Relaxed structures: I-42d AgInSe2(101) on R-3m RbNdS2(0001)

3 cells of AgInSe2(101) on 8 of RbNdS2(0001), with [11-1] along [1-100]; the film is strained by +1.3% and −1.3% in the plane and +0.2% along its normal. The learned potential PET-MAD placed the film on the substrate, for up to three pairs of terminations. DFT then relaxed up to 6 Å on each side of the interface, with the rest of the substrate held and the rest of the film rigid, and the same atoms of each slab alone.

The interface (30 Ag, 30 In, 24 Nd, 24 Rb, 48 S and 60 Se atoms), relaxed in r2SCAN+rVV10:
216
Lattice="-6.2937 -3.6337 0 8.3916 -14.5347 0 0 0 64" pbc="T T F"
Rb 4.165 -14.551 6.568
Rb 2.067 -10.918 6.568
Rb -0.031 -7.284 6.568
Rb -2.129 -3.65 6.568
S 6.265 -15.76 8.559
S 2.112 -15.735 8.607
S 0.014 -12.101 8.607
S 4.167 -12.126 8.559
S -2.084 -8.468 8.607
S 2.069 -8.492 8.559
S -0.029 -4.859 8.559
S -4.182 -4.834 8.607
Nd 6.304 -13.315 10.112
Nd 4.206 -9.681 10.112
Nd 2.108 -6.048 10.112
Nd 0.011 -2.414 10.112
Nd 4.176 -16.965 10.185
Nd 2.078 -13.331 10.185
Nd -0.02 -9.697 10.185
Nd -2.118 -6.064 10.185
S 4.213 -14.521 11.727
S 8.368 -14.546 11.725
S 2.115 -10.887 11.727
S 6.27 -10.912 11.725
S 0.018 -7.254 11.727
S 4.172 -7.279 11.725
S -2.08 -3.62 11.727
S 2.074 -3.645 11.725
Rb 2.098 -15.746 13.982
Rb 0 -12.112 13.982
Rb 4.196 -12.112 13.982
Rb -2.098 -8.479 13.982
Rb 2.098 -8.479 13.982
Rb -4.196 -4.845 13.982
Rb 0 -4.845 13.982
Rb -2.098 -1.211 13.982
S 2.098 -13.323 16.275
S 6.294 -13.323 16.275
S 0 -9.69 16.275
S 4.196 -9.69 16.275
S -2.098 -6.056 16.275
S 2.098 -6.056 16.275
S -4.196 -2.422 16.275
S 0 -2.422 16.275
Nd 4.196 -14.535 17.8
Nd 2.098 -10.901 17.8
Nd 6.294 -10.901 17.8
Nd 0 -7.267 17.8
Nd 4.196 -7.267 17.8
Nd -2.098 -3.634 17.8
Nd 2.098 -3.634 17.8
Nd 0 0 17.8
S 2.098 -15.746 19.326
S 0 -12.112 19.326
S 4.196 -12.112 19.326
S -2.098 -8.479 19.326
S 2.098 -8.479 19.326
S -4.196 -4.845 19.326
S 0 -4.845 19.326
S -2.098 -1.211 19.326
Rb 2.098 -13.323 21.619
Rb 6.294 -13.323 21.619
Rb 0 -9.69 21.619
Rb 4.196 -9.69 21.619
Rb -2.098 -6.056 21.619
Rb 2.098 -6.056 21.619
Rb -4.196 -2.422 21.619
Rb 0 -2.422 21.619
S 2.107 -18.152 23.925
S 4.173 -14.55 23.904
S 0.03 -14.52 23.91
S -2.072 -10.885 23.888
S 2.085 -10.907 23.876
S -4.182 -7.251 23.898
S -0.019 -7.275 23.871
S -2.128 -3.637 23.897
Nd 6.298 -15.737 25.441
Nd 4.214 -12.101 25.407
Nd 2.113 -8.462 25.382
Nd 0.009 -4.835 25.393
Nd 2.073 -15.75 25.502
Nd -0.004 -12.106 25.471
Nd -2.113 -8.492 25.46
Nd -4.226 -4.857 25.479
S 6.254 -13.33 26.936
S 4.187 -9.679 26.876
S 0.029 -9.648 26.948
S -2.067 -6.07 26.925
S 2.073 -6.07 26.904
S -0.026 -2.453 26.928
S 2.121 -13.276 26.963
S -4.181 -2.415 26.98
Rb 2.174 -10.745 28.992
Rb 0.042 -7.21 29.044
Rb -2.101 -3.761 28.996
Rb 4.146 -14.517 29.067
Se 2.713 -5.36 31.345
Se -2.145 -1.537 31.471
Se 1.471 -12.929 31.562
Se -1.339 -5.618 32.249
Se 2.301 -16.416 32.339
Se 3.564 -9.324 32.399
In -0.106 -0.748 32.697
In 3.205 -11.792 33.011
In -1.865 -8.085 32.991
In -0.386 -12.282 33.234
In 0.971 -4.975 33.166
In 4.583 -15.832 33.404
Se -0.136 -9.763 33.962
Se 1.127 -2.471 34.091
Se 4.847 -13.339 34.202
Ag -2.63 -5.369 34.513
Ag 1.075 -16.041 34.605
Ag 2.288 -8.76 34.647
Se 0.496 -13.582 35.345
Se 1.871 -6.255 35.299
Se -3.015 -2.821 35.348
Ag -1.879 -9.255 35.898
Ag 2.96 -12.872 35.972
Ag -0.61 -1.977 36.035
Se 7.743 -13.958 36.724
Se 2.848 -10.324 36.724
Se -2.047 -6.69 36.724
In 3.853 -16.856 37.387
In 5.251 -9.589 37.387
In 0.356 -5.955 37.387
Se 3.792 -14.336 38.059
Se -1.103 -10.702 38.059
Se 0.295 -3.435 38.059
In 6.167 -13.545 38.752
In 1.271 -9.911 38.752
In -3.624 -6.277 38.752
Se 6.105 -11.018 39.386
Se 1.21 -7.384 39.386
Se -3.686 -3.751 39.386
Ag 2.215 -13.852 40.126
Ag 3.614 -6.585 40.126
Ag -1.281 -2.951 40.126
Se 7.034 -14.93 40.777
Se 2.139 -11.296 40.777
Se -2.756 -7.662 40.777
Ag 4.575 -10.549 41.488
Ag -0.32 -6.915 41.488
Ag -5.216 -3.281 41.488
Se 3.088 -15.269 42.17
Se 4.487 -8.002 42.17
Se -0.408 -4.368 42.17
In 5.491 -14.534 42.832
In 0.596 -10.9 42.832
In 1.995 -3.633 42.832
Se 5.431 -12.014 43.504
Se 0.535 -8.38 43.504
Se -4.36 -4.747 43.504
In 1.511 -14.856 44.197
In 2.91 -7.589 44.197
In -1.985 -3.955 44.197
Se 1.45 -12.329 44.832
Se 2.848 -5.062 44.832
Se -2.047 -1.429 44.832
Ag 3.854 -11.53 45.571
Ag -1.041 -7.896 45.571
Ag 0.357 -0.629 45.571
Se 2.379 -16.241 46.223
Se 3.778 -8.974 46.223
Se -1.118 -5.34 46.223
Ag 4.815 -15.494 46.933
Ag -0.08 -11.86 46.933
Ag 1.318 -4.593 46.933
Se 4.727 -12.947 47.615
Se -0.168 -9.313 47.615
Se -5.063 -5.68 47.615
In 0.836 -15.845 48.278
In 2.235 -8.578 48.278
In -2.66 -4.944 48.278
Se 0.775 -13.325 48.949
Se 2.174 -6.058 48.949
Se -2.721 -2.424 48.949
In 3.15 -12.534 49.643
In -1.745 -8.901 49.643
In -0.346 -1.633 49.643
Se 1.69 -17.275 50.277
Se 3.088 -10.007 50.277
Se -1.807 -6.374 50.277
Ag 4.094 -16.475 51.017
Ag -0.801 -12.841 51.017
Ag 0.597 -5.574 51.017
Se 4.017 -13.919 51.668
Se -0.878 -10.286 51.668
Se 0.521 -3.018 51.668
Ag 6.453 -13.172 52.379
Ag 1.558 -9.538 52.379
Ag -3.337 -5.904 52.379
Se 0.06 -14.268 53.059
Se 1.458 -7.001 53.059
Se -3.437 -3.367 53.059
In 2.465 -13.579 53.718
In -2.43 -9.945 53.718
In -1.031 -2.678 53.718
Se 7.361 -14.668 54.346
Se 2.466 -11.034 54.346
Se -2.429 -7.401 54.346
In 4.847 -10.304 55.177
In -0.048 -6.67 55.177
In -4.943 -3.037 55.177
Se 3.553 -14.958 55.66
Se -1.342 -11.324 55.66
Se 0.056 -4.057 55.66
Ag 5.829 -13.486 56.035
Ag 0.934 -9.852 56.035
Ag -3.961 -6.219 56.035
Ag 1.319 -14.949 56.733
Ag 2.718 -7.682 56.733
Ag -2.178 -4.048 56.733
Se 5.251 -11.431 57.443
Se 0.356 -7.797 57.443
Se -4.539 -4.163 57.443

The strained slab of I-42d AgInSe2(101) alone (30 Ag, 30 In and 60 Se atoms), relaxed in r2SCAN+rVV10:
120
Lattice="-6.2937 -3.6337 0 8.3916 -14.5347 0 0 0 40.32" pbc="T T F"
Se 1.353 -12.686 7.144
Se 2.752 -5.419 7.143
Se -2.144 -1.786 7.142
Se 2.191 -16.48 8.11
Se 3.589 -9.211 8.11
Se -1.306 -5.578 8.11
In 3.282 -11.723 8.416
In -1.614 -8.09 8.416
In -0.216 -0.823 8.416
In 4.534 -15.828 8.973
In -0.362 -12.194 8.973
In 1.037 -4.927 8.973
Se 4.722 -13.308 9.796
Se -0.173 -9.674 9.796
Se 1.225 -2.407 9.795
Ag 0.924 -16.034 10.352
Ag 2.322 -8.766 10.352
Ag -2.573 -5.132 10.352
Se 0.512 -13.528 11.06
Se 1.91 -6.26 11.06
Se -2.985 -2.627 11.06
Ag 2.979 -12.835 11.718
Ag -1.917 -9.202 11.718
Ag -0.518 -1.934 11.718
Se 7.776 -13.909 12.454
Se 2.881 -10.276 12.454
Se -2.014 -6.642 12.454
In 3.886 -16.808 13.117
In 5.284 -9.54 13.117
In 0.389 -5.907 13.117
Se 3.825 -14.288 13.788
Se -1.07 -10.654 13.788
Se 0.328 -3.387 13.788
In 6.2 -13.497 14.482
In 1.304 -9.863 14.482
In -3.591 -6.229 14.482
Se 6.138 -10.97 15.116
Se 1.243 -7.336 15.116
Se -3.653 -3.702 15.116
Ag 2.248 -13.804 15.856
Ag 3.647 -6.537 15.856
Ag -1.248 -2.903 15.856
Se 7.067 -14.882 16.507
Se 2.172 -11.248 16.507
Se -2.723 -7.614 16.507
Ag 4.608 -10.5 17.218
Ag -0.287 -6.867 17.218
Ag -5.183 -3.233 17.218
Se 3.121 -15.221 17.899
Se 4.52 -7.954 17.899
Se -0.375 -4.32 17.899
In 5.524 -14.486 18.562
In 0.629 -10.852 18.562
In 2.028 -3.585 18.562
Se 5.463 -11.966 19.234
Se 0.568 -8.332 19.234
Se -4.327 -4.698 19.234
In 1.544 -14.808 19.927
In 2.943 -7.541 19.927
In -1.952 -3.907 19.927
Se 1.483 -12.281 20.562
Se 2.881 -5.014 20.562
Se -2.014 -1.38 20.562
Ag 3.887 -11.482 21.301
Ag -1.008 -7.848 21.301
Ag -5.903 -4.214 21.301
Se 2.412 -16.193 21.953
Se 3.811 -8.926 21.953
Se -1.085 -5.292 21.953
Ag 4.848 -15.446 22.663
Ag -0.048 -11.812 22.663
Ag 1.351 -4.545 22.663
Se 4.76 -12.899 23.345
Se -0.135 -9.265 23.345
Se -5.03 -5.632 23.345
In 0.869 -15.797 24.008
In 2.268 -8.53 24.008
In -2.628 -4.896 24.008
Se 0.808 -13.277 24.679
Se 2.207 -6.01 24.679
Se -2.688 -2.376 24.679
In 3.183 -12.486 25.372
In -1.712 -8.853 25.372
In -0.313 -1.585 25.372
Se 1.723 -17.227 26.007
Se 3.121 -9.959 26.007
Se -1.774 -6.325 26.007
Ag 4.127 -16.427 26.747
Ag -0.768 -12.793 26.747
Ag 0.63 -5.526 26.747
Se 4.05 -13.871 27.398
Se -0.845 -10.237 27.398
Se 0.554 -2.97 27.398
Ag 6.486 -13.123 28.108
Ag 1.591 -9.49 28.108
Ag -3.304 -5.856 28.108
Se 0.093 -14.22 28.788
Se 1.491 -6.953 28.788
Se -3.404 -3.319 28.788
In 2.498 -13.531 29.448
In -2.397 -9.897 29.448
In -0.998 -2.63 29.448
Se 7.394 -14.62 30.076
Se 2.499 -10.986 30.076
Se -2.396 -7.353 30.076
In 4.88 -10.256 30.907
In -0.015 -6.622 30.907
In -4.91 -2.988 30.907
Se 3.586 -14.91 31.39
Se -1.309 -11.276 31.39
Se 0.089 -4.009 31.39
Ag 5.862 -13.438 31.765
Ag 0.967 -9.804 31.765
Ag -3.928 -6.171 31.765
Ag 1.352 -14.901 32.463
Ag 2.751 -7.633 32.463
Ag -2.144 -4 32.463
Se 5.284 -11.383 33.173
Se 0.389 -7.749 33.173
Se -4.506 -4.115 33.173

The interface (30 Ag, 30 In, 24 Nd, 24 Rb, 48 S and 60 Se atoms), relaxed in r2SCAN+rVV10:
216
Lattice="-6.2937 -3.6337 0 8.3916 -14.5347 0 0 0 64" pbc="T T F"
Rb 4.165 -14.551 6.641
Rb 2.067 -10.918 6.641
Rb -0.031 -7.284 6.641
Rb -2.129 -3.65 6.641
S 6.265 -15.76 8.631
S 4.167 -12.126 8.631
S 2.069 -8.492 8.631
S -0.029 -4.859 8.631
S 2.112 -15.735 8.68
S 0.014 -12.101 8.68
S -2.084 -8.468 8.68
S -4.182 -4.834 8.68
Nd 6.304 -13.315 10.185
Nd 4.206 -9.681 10.185
Nd 2.108 -6.048 10.185
Nd 0.011 -2.414 10.185
Nd 4.176 -16.965 10.258
Nd 2.078 -13.331 10.258
Nd -0.02 -9.697 10.258
Nd -2.118 -6.064 10.258
S 4.213 -14.521 11.799
S 8.368 -14.546 11.797
S 2.115 -10.887 11.799
S 6.27 -10.912 11.797
S 0.018 -7.254 11.799
S 4.172 -7.279 11.797
S -2.08 -3.62 11.799
S 2.074 -3.645 11.797
Rb 2.098 -15.746 14.054
Rb 0 -12.112 14.054
Rb 4.196 -12.112 14.054
Rb -2.098 -8.479 14.054
Rb 2.098 -8.479 14.054
Rb -4.196 -4.845 14.054
Rb 0 -4.845 14.054
Rb -2.098 -1.211 14.054
S 2.098 -13.323 16.347
S 6.294 -13.323 16.347
S 0 -9.69 16.347
S 4.196 -9.69 16.347
S -2.098 -6.056 16.347
S 2.098 -6.056 16.347
S -4.196 -2.422 16.347
S 0 -2.422 16.347
Nd 4.196 -14.535 17.873
Nd 2.098 -10.901 17.873
Nd 6.294 -10.901 17.873
Nd 0 -7.267 17.873
Nd 4.196 -7.267 17.873
Nd -2.098 -3.634 17.873
Nd 2.098 -3.634 17.873
Nd 0 0 17.873
S 2.098 -15.746 19.398
S 0 -12.112 19.398
S 4.196 -12.112 19.398
S -2.098 -8.479 19.398
S 2.098 -8.479 19.398
S -4.196 -4.845 19.398
S 0 -4.845 19.398
S -2.098 -1.211 19.398
Rb 2.098 -13.323 21.691
Rb 6.294 -13.323 21.691
Rb 0 -9.69 21.691
Rb 4.196 -9.69 21.691
Rb -2.098 -6.056 21.691
Rb 2.098 -6.056 21.691
Rb -4.196 -2.422 21.691
Rb 0 -2.422 21.691
S 4.19 -14.533 23.936
S -6.256 -3.622 23.949
S 0.026 -14.505 23.966
S -2.09 -10.888 24.005
S 2.073 -10.898 23.971
S -4.18 -7.277 23.992
S -0.032 -7.288 23.994
S -2.105 -3.662 23.951
Nd -2.065 -1.208 25.429
Nd 2.103 -15.744 25.51
Nd 4.217 -12.089 25.46
Nd 2.103 -8.469 25.515
Nd -4.213 -4.86 25.535
Nd 0.008 -4.846 25.503
Nd -0.015 -12.122 25.559
Nd -2.137 -8.499 25.575
S 6.311 -13.326 26.92
S 2.144 -13.306 27.018
S 4.182 -9.71 27.009
S 2.046 -6.078 27.05
S -4.149 -2.421 26.986
S -0.026 -2.42 26.984
S 0.011 -9.688 27.058
S -2.102 -6.027 27.055
Rb 4.341 -14.545 28.919
Rb 2.128 -10.88 29.098
Rb -0.148 -7.314 29.108
Rb -2.047 -3.561 29.096
Se 2.502 -7.18 31.294
Se -4.684 -4.838 31.296
Se 2.861 -13.263 31.631
Ag 4.113 -8.914 31.961
Ag -3.011 -6.538 31.957
Ag 4.546 -14.954 32.334
Ag 1.243 -8.899 32.723
Ag 0.448 -2.965 32.737
Ag 1.719 -15.14 32.938
Se -1.396 -8.083 33.061
Se -2.162 -2.09 33.078
Se 5.517 -10.547 33.179
In 2.934 -6.149 33.618
In -4.09 -3.841 33.6
In 3.534 -12.138 33.828
Se 1.38 -10.797 34.449
Se 0.798 -4.826 34.432
Se 2.218 -17.038 34.518
In 6.535 -14.983 35.123
In -1.129 -6.464 35.125
In -0.487 -12.491 35.17
Se 3.671 -7.504 35.731
Se -3.271 -5.127 35.726
Se 4.413 -13.614 35.784
Ag 2.519 -15.287 36.505
Ag 1.82 -9.231 36.505
Ag 1.121 -3.175 36.505
Se 0.344 -13.943 37.156
Se -0.355 -7.887 37.156
Se -1.055 -1.831 37.156
Ag 4.772 -12.045 37.867
Ag -2.221 -9.622 37.867
Ag -2.92 -3.566 37.867
Se 3.31 -16.752 38.548
Se 2.611 -10.695 38.548
Se 1.911 -4.639 38.548
In 7.766 -14.831 39.211
In 0.772 -12.409 39.211
In 0.073 -6.353 39.211
Se 5.613 -13.519 39.883
Se -1.38 -11.096 39.883
Se -2.079 -5.04 39.883
In 3.741 -15.18 40.576
In 3.042 -9.123 40.576
In -3.951 -6.701 40.576
Se 1.584 -13.863 41.21
Se 0.884 -7.806 41.21
Se 0.185 -1.75 41.21
Ag 5.983 -11.911 41.95
Ag -1.01 -9.489 41.95
Ag -1.71 -3.433 41.95
Se 4.507 -16.623 42.602
Se 3.807 -10.567 42.602
Se -3.186 -8.145 42.602
Ag 1.942 -12.303 43.312
Ag 1.243 -6.247 43.312
Ag -5.75 -3.824 43.312
Se 6.773 -13.376 43.994
Se -0.22 -10.954 43.994
Se -0.919 -4.897 43.994
In 4.935 -15.089 44.656
In 4.236 -9.033 44.656
In -2.757 -6.611 44.656
Se 2.783 -13.777 45.328
Se 2.084 -7.721 45.328
Se -4.909 -5.298 45.328
In 0.911 -15.438 46.021
In 0.212 -9.382 46.021
In -0.488 -3.325 46.021
Se 5.047 -10.487 46.656
Se -1.946 -8.065 46.656
Se -2.645 -2.008 46.656
Ag 3.152 -12.169 47.395
Ag 2.453 -6.113 47.395
Ag -4.54 -3.691 47.395
Se 1.676 -16.881 48.047
Se 0.977 -10.825 48.047
Se 0.278 -4.769 48.047
Ag 6.105 -14.983 48.757
Ag -0.888 -12.561 48.757
Ag -1.587 -6.505 48.757
Se 3.943 -13.634 49.439
Se 3.244 -7.578 49.439
Se -3.749 -5.155 49.439
In 2.105 -15.347 50.102
In 1.406 -9.291 50.102
In 0.706 -3.235 50.102
Se -0.047 -14.035 50.773
Se -0.746 -7.979 50.773
Se -1.446 -1.923 50.773
In 4.374 -12.062 51.467
In -2.619 -9.639 51.467
In -3.318 -3.583 51.467
Se 2.916 -16.801 52.101
Se 2.217 -10.745 52.101
Se 1.517 -4.689 52.101
Ag 7.278 -14.818 52.873
Ag 0.285 -12.396 52.873
Ag -0.415 -6.34 52.873
Se 5.103 -13.485 53.508
Se -1.89 -11.062 53.508
Se -2.59 -5.006 53.508
Ag 3.496 -15.485 54.315
Ag 2.796 -9.429 54.315
Ag -4.197 -7.006 54.315
Se 1.243 -14.046 54.711
Se 0.544 -7.99 54.711
Se -0.156 -1.934 54.711
In 5.566 -11.95 55.589
In -1.427 -9.528 55.589
In -2.126 -3.472 55.589
In 2.137 -17.956 56.086
In 1.437 -11.899 56.086
In 0.738 -5.843 56.086
Se 4.272 -16.635 56.522
Se 3.573 -10.579 56.522
Se -3.42 -8.156 56.522
Se 6.431 -13.549 57.39
Se -0.562 -11.126 57.39
Se -1.261 -5.07 57.39

The strained slab of I-42d AgInSe2(101) alone (30 Ag, 30 In and 60 Se atoms), relaxed in r2SCAN+rVV10:
120
Lattice="-6.2937 -3.6337 0 8.3916 -14.5347 0 0 0 40.32" pbc="T T F"
Se 3.013 -13.322 7.168
Se 2.313 -7.266 7.168
Se -4.679 -4.843 7.168
Ag -3.009 -6.53 7.85
Ag 4.683 -15.009 7.85
Ag 3.984 -8.953 7.85
Ag 1.842 -15.091 8.589
Ag 1.143 -9.034 8.589
Ag 0.444 -2.978 8.589
Se 5.536 -10.582 8.911
Se -1.457 -8.159 8.911
Se -2.156 -2.103 8.911
In 3.567 -12.263 9.428
In 2.868 -6.207 9.428
In -4.125 -3.784 9.428
Se 2.15 -16.986 10.265
Se 1.451 -10.929 10.265
Se 0.752 -4.873 10.265
In 6.497 -14.967 10.9
In -0.496 -12.544 10.9
In -1.195 -6.488 10.9
Se 4.376 -13.612 11.528
Se 3.676 -7.556 11.528
Se -3.317 -5.134 11.528
Ag 2.49 -15.304 12.275
Ag 1.791 -9.248 12.275
Ag 1.091 -3.192 12.275
Se 0.315 -13.96 12.926
Se -0.385 -7.904 12.926
Se -1.084 -1.847 12.926
Ag 4.743 -12.062 13.636
Ag -2.25 -9.639 13.636
Ag -2.949 -3.583 13.636
Se 3.281 -16.768 14.318
Se 2.581 -10.712 14.318
Se 1.882 -4.656 14.318
In 7.736 -14.848 14.981
In 0.743 -12.425 14.981
In 0.044 -6.369 14.981
Se 5.584 -13.535 15.652
Se -1.409 -11.113 15.652
Se -2.108 -5.057 15.652
In 3.712 -15.196 16.346
In 3.013 -9.14 16.346
In -3.981 -6.718 16.346
Se 1.554 -13.879 16.98
Se 0.855 -7.823 16.98
Se 0.156 -1.767 16.98
Ag 5.953 -11.928 17.72
Ag -1.04 -9.506 17.72
Ag -1.739 -3.45 17.72
Se 4.477 -16.64 18.371
Se 3.778 -10.584 18.371
Se -3.215 -8.162 18.371
Ag 1.913 -12.32 19.082
Ag 1.214 -6.263 19.082
Ag -5.779 -3.841 19.082
Se 6.744 -13.393 19.764
Se -0.249 -10.97 19.764
Se -0.948 -4.914 19.764
In 4.906 -15.106 20.426
In 4.207 -9.05 20.426
In -2.786 -6.627 20.426
Se 2.754 -13.793 21.098
Se 2.054 -7.737 21.098
Se -4.939 -5.315 21.098
In 0.882 -15.454 21.791
In 0.182 -9.398 21.791
In -0.517 -3.342 21.791
Se 5.018 -10.504 22.426
Se -1.975 -8.081 22.426
Se -2.675 -2.025 22.426
Ag 3.123 -12.186 23.165
Ag 2.424 -6.13 23.165
Ag -4.569 -3.708 23.165
Se 1.647 -16.898 23.817
Se 0.948 -10.842 23.817
Se 0.248 -4.786 23.817
Ag 6.075 -15 24.527
Ag -0.917 -12.578 24.527
Ag -1.617 -6.521 24.527
Se 3.914 -13.651 25.209
Se 3.215 -7.595 25.209
Se -3.778 -5.172 25.209
In 2.076 -15.364 25.872
In 1.376 -9.308 25.872
In 0.677 -3.252 25.872
Se -0.076 -14.052 26.543
Se -0.776 -7.995 26.543
Se -1.475 -1.939 26.543
In 4.345 -12.079 27.237
In -2.648 -9.656 27.237
In -3.347 -3.6 27.237
Se 2.887 -16.818 27.871
Se 2.187 -10.762 27.871
Se 1.488 -4.705 27.871
Ag 7.248 -14.835 28.643
Ag 0.255 -12.413 28.643
Ag -0.444 -6.356 28.643
Se 5.074 -13.501 29.278
Se -1.919 -11.079 29.278
Se -2.619 -5.023 29.278
Ag 3.466 -15.502 30.085
Ag 2.767 -9.445 30.085
Ag -4.226 -7.023 30.085
Se 1.214 -14.063 30.481
Se 0.515 -8.007 30.481
Se -0.185 -1.951 30.481
In 5.537 -11.967 31.359
In -1.456 -9.544 31.359
In -2.155 -3.488 31.359
In 2.107 -17.972 31.856
In 1.408 -11.916 31.856
In 0.709 -5.86 31.856
Se 4.243 -16.651 32.292
Se 3.543 -10.595 32.292
Se -3.45 -8.173 32.292
Se 6.402 -13.565 33.16
Se -0.591 -11.143 33.16
Se -1.291 -5.087 33.16
